Relaxed structures from a DFT study of interstitial B at the metastable form of the coincidence interface of Al-terminated θ-CuAl2(001) with Ta-terminated WC-type TaN(0001)

They can include metastable forms and reference structures, such as a clean host or a free molecule. Learned potentials proposed many of the starting structures, and made any amorphous part.

A periodic cell (Al62BCu31N45Ta60), relaxed in r2SCAN with the first 48 atoms held:
199
Lattice="6.0007 6.0007 0 -12.0015 6.0007 0 -0.606 -0.1212 23.9864" pbc="T T T"
Cu -1.66 2.664 0.039
Cu 0.031 4.351 0.043
Al -8.391 5.079 0.221
Al -3.814 6.517 0.208
Al -0.982 6.486 0.233
Al 1.763 6.913 0.218
Al -7.09 9.76 0.18
Al -3.794 3.675 0.252
Al -6.525 7.131 0.318
Al -4.448 9.22 0.32
Al 0.665 2.027 0.424
Al 2.387 4.179 0.419
Al 4.504 6.298 0.414
Al -0.2 8.895 1.339
N -9.244 5.205 20.308
N -4.458 6.418 20.344
N -7.236 7.208 20.335
N -5.248 9.198 20.336
N -0.849 2.811 20.407
N -3.647 3.6 20.357
N -6.449 4.395 20.377
N 1.171 4.793 20.398
N -1.64 5.608 20.356
N -12.043 5.995 20.354
N 3.167 6.791 20.399
N 0.359 7.603 20.383
N -10.034 8.004 20.353
N -2.434 8.411 20.378
N -8.046 10.007 20.364
Ta -4.007 1.992 21.831
Ta -2.058 4.021 21.84
Ta -4.83 4.807 21.794
Ta -7.667 5.622 21.779
Ta -0.032 5.969 21.827
Ta -10.415 6.375 21.762
Ta -2.847 6.792 21.793
Ta -8.406 8.381 21.798
Ta -3.663 9.628 21.781
Ta -6.42 10.367 21.802
Ta -1.217 1.165 21.878
Ta 0.796 3.179 21.876
Ta 2.786 5.175 21.927
Ta -5.641 7.603 21.858
Ta -0.816 8.777 21.917
Cu -6.507 4.689 23.848
Cu -2.725 8.471 23.845
Cu -11.469 5.581 23.948
Cu -9.609 7.434 23.943
Cu -5.785 10.893 1.942
Cu -2.837 1.989 1.967
Cu -5.296 5.346 2.044
Cu 0.629 5.529 1.994
Cu -8.261 8.466 1.964
Cu -2.587 8.03 2.075
Al -1.32 3.966 2.468
Al -9.688 6.339 2.541
Al -0.571 1.171 3.008
Al 1.456 3.231 3.048
Al -7.71 4.379 3.229
Al -4.536 3.235 3.349
Al -3.222 5.959 3.344
Al -6.503 7.249 3.265
Al -4.536 9.181 3.257
Al -7.669 10.332 3.347
Al 2.481 6.165 3.416
Al -0.496 7.293 3.426
Cu -2.504 2.268 4.33
Cu -8.627 8.125 4.321
Cu -5.492 11.263 4.304
Cu -5.558 5.242 4.39
Cu 0.387 5.178 4.374
Cu -2.551 8.227 4.47
Al -0.487 3.153 5.526
Al 4.433 6.189 5.546
Al -4.588 7.264 5.52
Al -6.58 9.147 5.481
Al -6.535 3.203 5.59
Al 2.421 4.226 5.612
Al -3.458 4.281 5.646
Al -7.649 6.124 5.617
Al -10.635 7.243 5.564
Al -3.509 10.262 5.63
Al -1.637 6.218 5.73
Al 1.348 7.252 5.669
Cu -2.533 2.188 6.698
Cu -5.488 5.234 6.746
Cu -5.589 11.216 6.735
Cu 0.387 5.191 6.835
Cu -8.646 8.175 6.764
Cu -2.615 8.291 6.986
Al -5.046 8.901 7.629
Al -7.727 10.288 7.803
Al -4.662 3.091 7.881
Al 1.283 3.116 8.006
Al -7.323 4.214 8.016
Al -1.648 4.224 7.955
Al -9.549 6.161 8.067
Al 2.319 6.182 8.102
Al -3.503 6.303 8.08
Al -6.775 7.025 8.076
Al -0.647 7.219 8.093
Al -0.574 1.081 8.215
Cu -2.653 2.243 9.014
Cu -3.357 9.701 9.043
Cu -5.338 5.147 9.114
Cu -5.593 10.864 9.114
Cu -8.61 8.396 9.23
Cu 0.184 5.253 9.313
Al 1.876 4.222 10.607
Al -0.953 2.691 10.684
Al -3.778 3.579 10.734
Al -1.862 5.663 10.663
Al -10.309 7.628 10.729
Al -7.579 10.126 10.702
Al -4.465 6.468 10.847
Al 3.145 6.725 10.838
Al -7.178 7.08 10.779
Al 0.357 7.484 10.759
Al -2.392 8.341 10.845
Al -5.085 9.134 10.838
Al -6.636 4.346 10.868
Al -9.34 5.212 10.903
Cu -0.231 0.189 10.989
B -0.145 4.579 11.345
Ta 0.758 3.205 13.049
Ta -2.006 4.001 13.029
Ta -8.45 8.413 13.048
Ta -4.041 1.98 13.085
Ta -4.829 4.784 13.109
Ta 2.813 5.192 13.084
Ta -7.637 5.601 13.095
Ta -0.044 5.987 13.135
Ta -10.432 6.389 13.144
Ta -2.844 6.793 13.117
Ta -5.643 7.597 13.088
Ta -0.825 8.776 13.106
Ta -6.401 10.388 13.135
Ta -1.237 1.193 13.15
Ta -3.617 9.586 13.158
N -0.84 2.816 14.56
N -3.635 3.602 14.55
N -6.442 4.4 14.568
N 1.166 4.796 14.555
N -9.239 5.203 14.589
N -1.639 5.602 14.568
N -12.046 6.007 14.593
N -4.445 6.405 14.573
N 3.156 6.799 14.582
N -7.25 7.216 14.554
N 0.365 7.608 14.583
N -10.033 8.012 14.552
N -2.428 8.392 14.589
N -5.236 9.199 14.586
N -8.036 10.001 14.56
Ta -1.238 1.203 16.025
Ta -4.034 1.999 16.013
Ta 0.765 3.204 16.006
Ta -2.037 3.999 16.003
Ta -4.835 4.796 16.006
Ta 2.762 5.199 16.017
Ta -7.635 5.6 16.006
Ta -0.033 5.998 16.02
Ta -10.438 6.404 16.014
Ta -2.834 6.795 16.018
Ta -5.638 7.598 16.008
Ta -8.437 8.403 15.996
Ta -0.832 8.798 16.02
Ta -3.633 9.597 16.02
Ta -6.438 10.401 16.017
N -0.839 2.806 17.475
N -3.637 3.599 17.466
N -6.438 4.398 17.465
N 1.163 4.8 17.477
N -9.238 5.203 17.457
N -1.636 5.598 17.469
N -12.046 6.007 17.468
N -4.441 6.4 17.462
N 3.161 6.802 17.481
N -7.241 7.204 17.453
N 0.364 7.601 17.476
N -10.042 8.011 17.459
N -2.433 8.4 17.471
N -5.241 9.201 17.462
N -8.045 10.006 17.465
Ta -1.239 1.202 18.943
Ta -4.037 1.996 18.933
Ta 0.761 3.201 18.938
Ta -2.036 3.998 18.927
Ta -4.838 4.797 18.916
Ta 2.763 5.2 18.944
Ta -7.635 5.598 18.903
Ta -0.034 5.999 18.933
Ta -10.441 6.404 18.902
Ta -2.835 6.8 18.918
Ta -5.638 7.599 18.911
Ta -8.439 8.403 18.909
Ta -0.835 8.798 18.94
Ta -3.635 9.598 18.906
Ta -6.441 10.401 18.914

A periodic cell (Al62BCu31N45Ta60), relaxed in r2SCAN with the first 48 atoms held:
199
Lattice="6.0007 6.0007 0 -12.0015 6.0007 0 -0.606 -0.1212 23.9864" pbc="T T T"
Cu -1.66 2.664 0.039
Cu 0.031 4.351 0.043
Al -8.391 5.079 0.221
Al -3.814 6.517 0.208
Al -0.982 6.486 0.233
Al 1.763 6.913 0.218
Al -7.09 9.76 0.18
Al -3.794 3.675 0.252
Al -6.525 7.131 0.318
Al -4.448 9.22 0.32
Al 0.665 2.027 0.424
Al 2.387 4.179 0.419
Al 4.504 6.298 0.414
Al -0.2 8.895 1.339
N -9.244 5.205 20.308
N -4.458 6.418 20.344
N -7.236 7.208 20.335
N -5.248 9.198 20.336
N -0.849 2.811 20.407
N -3.647 3.6 20.357
N -6.449 4.395 20.377
N 1.171 4.793 20.398
N -1.64 5.608 20.356
N -12.043 5.995 20.354
N 3.167 6.791 20.399
N 0.359 7.603 20.383
N -10.034 8.004 20.353
N -2.434 8.411 20.378
N -8.046 10.007 20.364
Ta -4.007 1.992 21.831
Ta -2.058 4.021 21.84
Ta -4.83 4.807 21.794
Ta -7.667 5.622 21.779
Ta -0.032 5.969 21.827
Ta -10.415 6.375 21.762
Ta -2.847 6.792 21.793
Ta -8.406 8.381 21.798
Ta -3.663 9.628 21.781
Ta -6.42 10.367 21.802
Ta -1.217 1.165 21.878
Ta 0.796 3.179 21.876
Ta 2.786 5.175 21.927
Ta -5.641 7.603 21.858
Ta -0.816 8.777 21.917
Cu -6.507 4.689 23.848
Cu -2.725 8.471 23.845
Cu -11.469 5.581 23.948
Cu -9.609 7.434 23.943
Cu -2.829 2.009 1.939
Cu -5.758 10.872 1.912
Cu 0.66 5.519 1.98
Cu -8.225 8.451 1.954
Cu -5.276 5.316 2.051
Cu -2.571 8.013 2.064
Al -1.298 3.979 2.432
Al -9.644 6.333 2.537
Al -0.518 1.184 2.981
Al 1.512 3.227 3.025
Al -7.677 4.384 3.222
Al -6.459 7.227 3.248
Al -4.503 9.163 3.234
Al -4.524 3.212 3.349
Al -3.207 5.959 3.334
Al -7.631 10.337 3.312
Al 2.536 6.182 3.365
Al -0.473 7.277 3.398
Cu -5.42 11.258 4.23
Cu -2.431 2.31 4.267
Cu 0.469 5.189 4.344
Cu -8.543 8.146 4.311
Cu -5.502 5.232 4.411
Cu -2.516 8.23 4.454
Al -6.495 9.158 5.428
Al -0.387 3.149 5.492
Al 4.513 6.208 5.461
Al -10.545 7.229 5.471
Al -6.51 3.205 5.588
Al 2.508 4.228 5.567
Al -3.368 4.301 5.623
Al -7.57 6.13 5.619
Al -4.527 7.25 5.553
Al 1.443 7.307 5.616
Al -3.435 10.259 5.599
Al -1.568 6.229 5.695
Cu -2.428 2.219 6.638
Cu -5.498 11.2 6.637
Cu -8.564 8.182 6.735
Cu -5.425 5.215 6.77
Cu 0.498 5.21 6.751
Cu -2.583 8.286 6.999
Al -5.012 8.924 7.634
Al -0.289 1.252 7.835
Al -0.415 7.428 7.837
Al -7.644 10.254 7.779
Al -4.33 3.157 7.943
Al -1.436 4.159 8.02
Al -9.468 6.162 7.998
Al -3.364 6.19 8.046
Al 2.502 6.196 7.975
Al -7.246 4.17 8.056
Al -6.653 6.968 8.119
Al 1.436 3.309 8.195
Cu -2.29 2.068 9.006
Cu -5.575 10.999 9.04
Cu 0.265 5.565 9.126
Cu -3.354 9.773 9.056
Cu -5.201 5.056 9.163
B 4.418 5.982 9.212
Cu -8.492 8.287 9.168
Al -3.632 3.533 10.714
Al -7.869 10.211 10.704
Al -0.862 2.866 10.821
Al -1.639 5.575 10.787
Al -4.403 6.496 10.834
Al -7.153 7.108 10.814
Al 0.353 7.521 10.778
Al -10.249 7.901 10.805
Al -5.203 9.22 10.817
Al -6.671 4.364 10.851
Al 1.344 4.62 10.925
Al -9.39 5.327 10.869
Al 3.148 6.728 10.905
Al -2.432 8.361 10.857
Cu -0.204 0.173 10.991
Ta -4.051 1.987 13.084
Ta 0.744 3.189 13.131
Ta -2.055 3.997 13.087
Ta -4.843 4.784 13.098
Ta 2.768 5.184 13.139
Ta -7.653 5.603 13.091
Ta -0.039 5.979 13.143
Ta -10.453 6.403 13.127
Ta -2.833 6.783 13.112
Ta -5.638 7.599 13.09
Ta -8.45 8.411 13.082
Ta -0.835 8.782 13.1
Ta -3.635 9.595 13.144
Ta -6.43 10.389 13.125
Ta -1.25 1.206 13.173
N -0.86 2.814 14.603
N -3.657 3.599 14.569
N -6.451 4.4 14.563
N 1.15 4.796 14.601
N -9.253 5.206 14.581
N -1.648 5.6 14.583
N -12.06 6.004 14.59
N -4.45 6.4 14.566
N 3.144 6.804 14.598
N -7.254 7.214 14.557
N 0.351 7.594 14.581
N -10.046 8.012 14.58
N -2.441 8.396 14.578
N -5.243 9.202 14.579
N -8.046 10 14.582
Ta -1.248 1.201 16.038
Ta -4.047 1.997 16.023
Ta 0.754 3.201 16.035
Ta -2.048 3.999 16.023
Ta -4.845 4.796 16.007
Ta 2.755 5.199 16.036
Ta -7.643 5.6 16.004
Ta -0.044 5.996 16.029
Ta -10.446 6.402 16.017
Ta -2.843 6.796 16.016
Ta -5.643 7.598 16.006
Ta -8.443 8.4 16.009
Ta -0.842 8.797 16.017
Ta -3.64 9.598 16.013
Ta -6.444 10.4 16.018
N -0.847 2.804 17.491
N -3.647 3.599 17.474
N -6.444 4.397 17.464
N 1.156 4.801 17.492
N -9.243 5.202 17.456
N -1.644 5.6 17.477
N -12.05 6.004 17.472
N -4.446 6.401 17.462
N 3.153 6.802 17.491
N -7.244 7.202 17.456
N 0.356 7.602 17.481
N -10.047 8.008 17.469
N -2.439 8.4 17.469
N -5.245 9.2 17.46
N -8.048 10.005 17.472
Ta -1.242 1.201 18.949
Ta -4.042 1.996 18.937
Ta 0.758 3.2 18.948
Ta -2.041 3.999 18.933
Ta -4.842 4.797 18.917
Ta -7.638 5.597 18.902
Ta -0.038 6 18.938
Ta -10.443 6.402 18.904
Ta -2.839 6.8 18.918
Ta -5.64 7.599 18.911
Ta -8.441 8.401 18.913
Ta -0.839 8.799 18.94
Ta -3.637 9.598 18.905
Ta -6.442 10.4 18.916
Ta 2.76 5.199 18.951

A periodic cell (Al62BCu31N45Ta60), relaxed in r2SCAN with the first 48 atoms held:
199
Lattice="6.0007 6.0007 0 -12.0015 6.0007 0 -0.606 -0.1212 23.9864" pbc="T T T"
Cu -1.66 2.664 0.039
Cu 0.031 4.351 0.043
Al -8.391 5.079 0.221
Al -3.814 6.517 0.208
Al -0.982 6.486 0.233
Al 1.763 6.913 0.218
Al -7.09 9.76 0.18
Al -3.794 3.675 0.252
Al -6.525 7.131 0.318
Al -4.448 9.22 0.32
Al 0.665 2.027 0.424
Al 2.387 4.179 0.419
Al 4.504 6.298 0.414
Al -0.2 8.895 1.339
N -9.244 5.205 20.308
N -4.458 6.418 20.344
N -7.236 7.208 20.335
N -5.248 9.198 20.336
N -0.849 2.811 20.407
N -3.647 3.6 20.357
N -6.449 4.395 20.377
N 1.171 4.793 20.398
N -1.64 5.608 20.356
N -12.043 5.995 20.354
N 3.167 6.791 20.399
N 0.359 7.603 20.383
N -10.034 8.004 20.353
N -2.434 8.411 20.378
N -8.046 10.007 20.364
Ta -4.007 1.992 21.831
Ta -2.058 4.021 21.84
Ta -4.83 4.807 21.794
Ta -7.667 5.622 21.779
Ta -0.032 5.969 21.827
Ta -10.415 6.375 21.762
Ta -2.847 6.792 21.793
Ta -8.406 8.381 21.798
Ta -3.663 9.628 21.781
Ta -6.42 10.367 21.802
Ta -1.217 1.165 21.878
Ta 0.796 3.179 21.876
Ta 2.786 5.175 21.927
Ta -5.641 7.603 21.858
Ta -0.816 8.777 21.917
Cu -6.507 4.689 23.848
Cu -2.725 8.471 23.845
Cu -11.469 5.581 23.948
Cu -9.609 7.434 23.943
Cu -5.801 10.914 1.94
Cu -2.861 2.037 1.958
Cu 0.63 5.554 1.993
Cu -8.283 8.495 1.981
Cu -5.345 5.387 2.054
Cu -2.619 8.083 2.075
Al -1.325 4.006 2.436
Al -9.7 6.369 2.534
Al -0.58 1.218 3.009
Al 1.456 3.276 3.048
Al -7.71 4.431 3.222
Al -3.251 6.022 3.344
Al -6.522 7.303 3.288
Al -4.552 9.231 3.273
Al -4.572 3.277 3.362
Al 2.484 6.227 3.415
Al -0.526 7.334 3.42
Al -7.676 10.379 3.357
Cu -2.49 2.362 4.304
Cu -5.495 11.321 4.295
Cu 0.391 5.24 4.367
Cu -5.565 5.305 4.41
Cu -8.619 8.208 4.368
Cu -2.569 8.313 4.471
Al -0.467 3.236 5.547
Al 4.423 6.263 5.543
Al -10.608 7.287 5.547
Al -6.583 9.241 5.526
Al -6.57 3.29 5.605
Al 2.443 4.31 5.618
Al -3.463 4.384 5.636
Al -4.595 7.35 5.551
Al 1.352 7.392 5.634
Al -3.52 10.338 5.646
Al -7.655 6.208 5.651
Al -1.641 6.313 5.725
Cu -2.534 2.328 6.674
Cu -5.497 5.33 6.766
Cu 0.417 5.339 6.795
Cu -8.643 8.275 6.831
Cu -5.582 11.299 6.758
Cu -2.634 8.37 7.009
Al -5.063 9.014 7.693
Al -0.393 1.43 7.778
Al -7.665 10.35 7.915
Al -4.524 3.254 7.962
Al -7.305 4.269 8.046
Al -1.544 4.359 8.01
Al 2.443 6.303 7.967
Al -0.535 7.403 7.966
Al 1.443 3.448 8.1
Al -9.531 6.251 8.077
Al -3.458 6.325 8.07
Al -6.793 7.129 8.102
Cu -2.492 2.296 9.025
Cu -5.355 5.272 9.136
Cu -3.359 9.797 9.075
Cu -5.532 11.084 9.214
Cu 0.315 5.522 9.306
Cu -8.666 8.411 9.392
Cu -0.949 0.802 10.084
Al 1.345 1.6 10.741
Al -0.888 3.181 10.736
Al -3.717 3.621 10.755
Al 1.696 4.22 10.776
Al -1.723 5.699 10.768
Al 2.736 6.755 10.804
Al -7.083 7.082 10.782
Al 0.23 7.642 10.776
Al -7.664 10.414 10.775
Al -6.605 4.365 10.881
Al -9.273 5.301 10.912
Al -4.387 6.487 10.872
Al -2.456 8.422 10.884
Al -5.146 9.219 10.858
B -5.764 11.68 11.357
Ta -1.23 1.161 12.99
Ta -8.455 8.402 13.005
Ta -4.056 1.994 13.094
Ta 0.75 3.161 13.092
Ta -2.057 3.999 13.082
Ta -4.834 4.789 13.122
Ta 2.777 5.174 13.097
Ta -7.632 5.599 13.106
Ta -0.023 5.965 13.084
Ta -2.819 6.786 13.126
Ta -5.623 7.597 13.1
Ta -0.828 8.783 13.121
Ta -10.42 6.358 13.156
Ta -3.605 9.577 13.185
Ta -6.398 10.353 13.16
N -0.859 2.783 14.539
N 3.165 6.797 14.542
N -3.649 3.595 14.576
N -6.439 4.394 14.582
N 1.162 4.785 14.561
N -9.232 5.191 14.608
N -1.627 5.594 14.568
N -12.052 5.997 14.565
N -4.437 6.397 14.582
N -7.247 7.212 14.552
N 0.356 7.576 14.571
N -10.036 8.002 14.554
N -2.428 8.388 14.597
N -5.223 9.186 14.607
N -8.05 9.982 14.556
Ta -1.243 1.193 15.993
Ta -4.035 1.986 16.011
Ta 0.759 3.191 16.004
Ta -2.036 3.986 16.007
Ta -4.834 4.789 16.017
Ta 2.761 5.191 16.007
Ta -7.633 5.595 16.014
Ta -0.033 5.986 16.011
Ta -10.44 6.397 16.018
Ta -2.831 6.786 16.023
Ta -5.636 7.592 16.014
Ta -8.439 8.394 15.993
Ta -0.829 8.788 16.026
Ta -3.63 9.59 16.033
Ta -6.441 10.393 16.02
N -0.842 2.794 17.468
N -3.637 3.59 17.469
N -6.437 4.392 17.471
N 1.162 4.793 17.473
N -9.238 5.2 17.462
N -1.634 5.592 17.47
N -12.05 6.003 17.461
N -4.439 6.396 17.467
N 3.162 6.795 17.471
N -7.241 7.201 17.457
N 0.365 7.592 17.475
N -10.044 8.005 17.458
N -2.431 8.394 17.476
N -5.242 9.196 17.467
N -8.047 10 17.462
Ta -1.24 1.198 18.936
Ta -4.037 1.991 18.932
Ta 0.76 3.198 18.936
Ta -2.036 3.994 18.927
Ta -4.837 4.793 18.919
Ta 2.762 5.197 18.94
Ta -7.635 5.595 18.905
Ta -0.033 5.995 18.932
Ta -10.442 6.401 18.901
Ta -2.834 6.796 18.92
Ta -5.638 7.597 18.914
Ta -8.44 8.4 18.908
Ta -0.833 8.794 18.943
Ta -3.634 9.595 18.911
Ta -6.442 10.399 18.914

A periodic cell (Al62BCu31N45Ta60), relaxed in r2SCAN with the first 48 atoms held:
199
Lattice="6.0007 6.0007 0 -12.0015 6.0007 0 -0.606 -0.1212 23.9864" pbc="T T T"
Cu -1.66 2.664 0.039
Cu 0.031 4.351 0.043
Al -8.391 5.079 0.221
Al -3.814 6.517 0.208
Al -0.982 6.486 0.233
Al 1.763 6.913 0.218
Al -7.09 9.76 0.18
Al -3.794 3.675 0.252
Al -6.525 7.131 0.318
Al -4.448 9.22 0.32
Al 0.665 2.027 0.424
Al 2.387 4.179 0.419
Al 4.504 6.298 0.414
Al -0.2 8.895 1.339
N -9.244 5.205 20.308
N -4.458 6.418 20.344
N -7.236 7.208 20.335
N -5.248 9.198 20.336
N -0.849 2.811 20.407
N -3.647 3.6 20.357
N -6.449 4.395 20.377
N 1.171 4.793 20.398
N -1.64 5.608 20.356
N -12.043 5.995 20.354
N 3.167 6.791 20.399
N 0.359 7.603 20.383
N -10.034 8.004 20.353
N -2.434 8.411 20.378
N -8.046 10.007 20.364
Ta -4.007 1.992 21.831
Ta -2.058 4.021 21.84
Ta -4.83 4.807 21.794
Ta -7.667 5.622 21.779
Ta -0.032 5.969 21.827
Ta -10.415 6.375 21.762
Ta -2.847 6.792 21.793
Ta -8.406 8.381 21.798
Ta -3.663 9.628 21.781
Ta -6.42 10.367 21.802
Ta -1.217 1.165 21.878
Ta 0.796 3.179 21.876
Ta 2.786 5.175 21.927
Ta -5.641 7.603 21.858
Ta -0.816 8.777 21.917
Cu -6.507 4.689 23.848
Cu -2.725 8.471 23.845
Cu -11.469 5.581 23.948
Cu -9.609 7.434 23.943
Cu -5.819 10.905 1.941
Cu -2.84 2.006 1.966
Cu -5.31 5.334 2.042
Cu 0.631 5.526 1.982
Cu -8.275 8.463 1.957
Cu -2.621 8.027 2.056
Al -1.315 3.96 2.453
Al -9.714 6.326 2.543
Al -0.591 1.175 3.022
Al 1.438 3.22 3.033
Al -7.745 4.376 3.19
Al -4.576 9.173 3.225
Al -3.239 5.948 3.326
Al -6.539 7.243 3.26
Al -4.563 3.209 3.363
Al 2.471 6.179 3.398
Al -0.528 7.282 3.395
Al -7.71 10.317 3.353
Cu -2.517 2.275 4.342
Cu 0.369 5.171 4.338
Cu -8.676 8.11 4.312
Cu -5.553 11.228 4.3
Cu -5.593 5.233 4.371
Cu -2.583 8.239 4.437
Al -0.493 3.158 5.541
Al -10.696 7.213 5.526
Al -4.623 7.267 5.492
Al -6.672 9.113 5.508
Al -6.565 3.2 5.569
Al 2.404 4.182 5.612
Al -3.469 4.294 5.633
Al -7.705 6.102 5.561
Al 4.372 6.181 5.55
Al 1.368 7.29 5.642
Al -3.574 10.251 5.583
Al -1.659 6.224 5.69
Cu -2.522 2.201 6.722
Cu -5.532 5.243 6.714
Cu 0.399 5.217 6.75
Cu -5.687 11.209 6.721
Cu -8.745 8.121 6.793
Cu -2.645 8.279 6.943
Al -5.048 8.922 7.592
Al -9.566 6.004 7.924
Al -6.817 7.06 7.925
Al -0.492 7.416 7.859
Al -7.749 10.136 7.911
Al -4.536 3.286 7.968
Al -7.304 4.171 8.044
Al -1.573 4.21 8.019
Al -3.475 6.224 7.988
Al 2.418 6.16 8.034
Al 1.373 3.304 8.181
Al -0.468 1.148 8.255
Cu -2.612 2.216 9.037
Cu -3.361 9.621 9.025
Cu -5.436 5.351 9.102
Cu 0.184 5.518 9.126
Cu -5.597 10.856 9.101
Cu -8.61 8.099 9.347
Al 1.369 1.84 10.644
Al -6.824 6.91 10.633
Al -7.846 10.095 10.727
Al -1.022 2.858 10.8
Al -3.693 3.583 10.791
Al -6.475 4.208 10.849
Al -9.51 5.132 10.809
Al -1.597 5.559 10.818
Al -4.236 6.401 10.84
Al 0.398 7.476 10.759
Al -5.185 9.103 10.812
Al 1.387 4.564 10.861
Al 3.162 6.738 10.867
Al -2.389 8.37 10.87
Cu -0.318 0.115 10.967
B -8.815 7.016 11.346
Ta -7.643 5.62 13.038
Ta -4.034 1.979 13.106
Ta 0.736 3.208 13.114
Ta -2.044 3.994 13.106
Ta -4.829 4.785 13.117
Ta 2.792 5.178 13.106
Ta -0.02 5.98 13.136
Ta -10.402 6.419 13.093
Ta -2.803 6.783 13.127
Ta -5.581 7.587 13.086
Ta -8.42 8.409 13.094
Ta -0.817 8.781 13.114
Ta -3.61 9.582 13.141
Ta -6.395 10.39 13.111
Ta -1.229 1.201 13.153
N -7.237 7.212 14.539
N -0.848 2.815 14.598
N -3.644 3.597 14.583
N -6.44 4.402 14.558
N 1.175 4.796 14.589
N -9.232 5.217 14.557
N -1.63 5.601 14.59
N -12.032 6.011 14.57
N -4.43 6.404 14.579
N 3.161 6.802 14.59
N 0.364 7.591 14.589
N -10.03 8.017 14.564
N -2.421 8.394 14.588
N -5.23 9.207 14.579
N -8.02 10.023 14.575
Ta -1.234 1.203 16.029
Ta -4.034 1.995 16.026
Ta 0.769 3.202 16.028
Ta -2.035 3.998 16.029
Ta -4.833 4.797 16.013
Ta 2.77 5.201 16.027
Ta -7.629 5.603 15.991
Ta -0.029 5.996 16.03
Ta -10.432 6.407 16.003
Ta -2.83 6.798 16.024
Ta -5.631 7.601 16.004
Ta -8.429 8.407 16.002
Ta -0.829 8.798 16.021
Ta -3.627 9.602 16.01
Ta -6.428 10.405 16.009
N -9.233 5.205 17.447
N -7.235 7.204 17.45
N -0.837 2.803 17.487
N -3.639 3.599 17.477
N -6.437 4.4 17.464
N 1.167 4.801 17.488
N -1.634 5.601 17.48
N -12.039 6.007 17.465
N -4.439 6.403 17.465
N 3.164 6.801 17.488
N 0.364 7.602 17.483
N -10.037 8.009 17.461
N -2.431 8.403 17.471
N -5.236 9.203 17.457
N -8.038 10.007 17.466
Ta -1.236 1.201 18.946
Ta -4.037 1.996 18.938
Ta 0.764 3.2 18.945
Ta -2.036 3.998 18.934
Ta -4.838 4.798 18.918
Ta 2.766 5.199 18.948
Ta -7.634 5.599 18.899
Ta -0.032 5.999 18.939
Ta -10.437 6.403 18.899
Ta -2.834 6.801 18.921
Ta -5.637 7.6 18.91
Ta -8.435 8.403 18.91
Ta -0.834 8.799 18.941
Ta -3.633 9.599 18.903
Ta -6.437 10.401 18.913
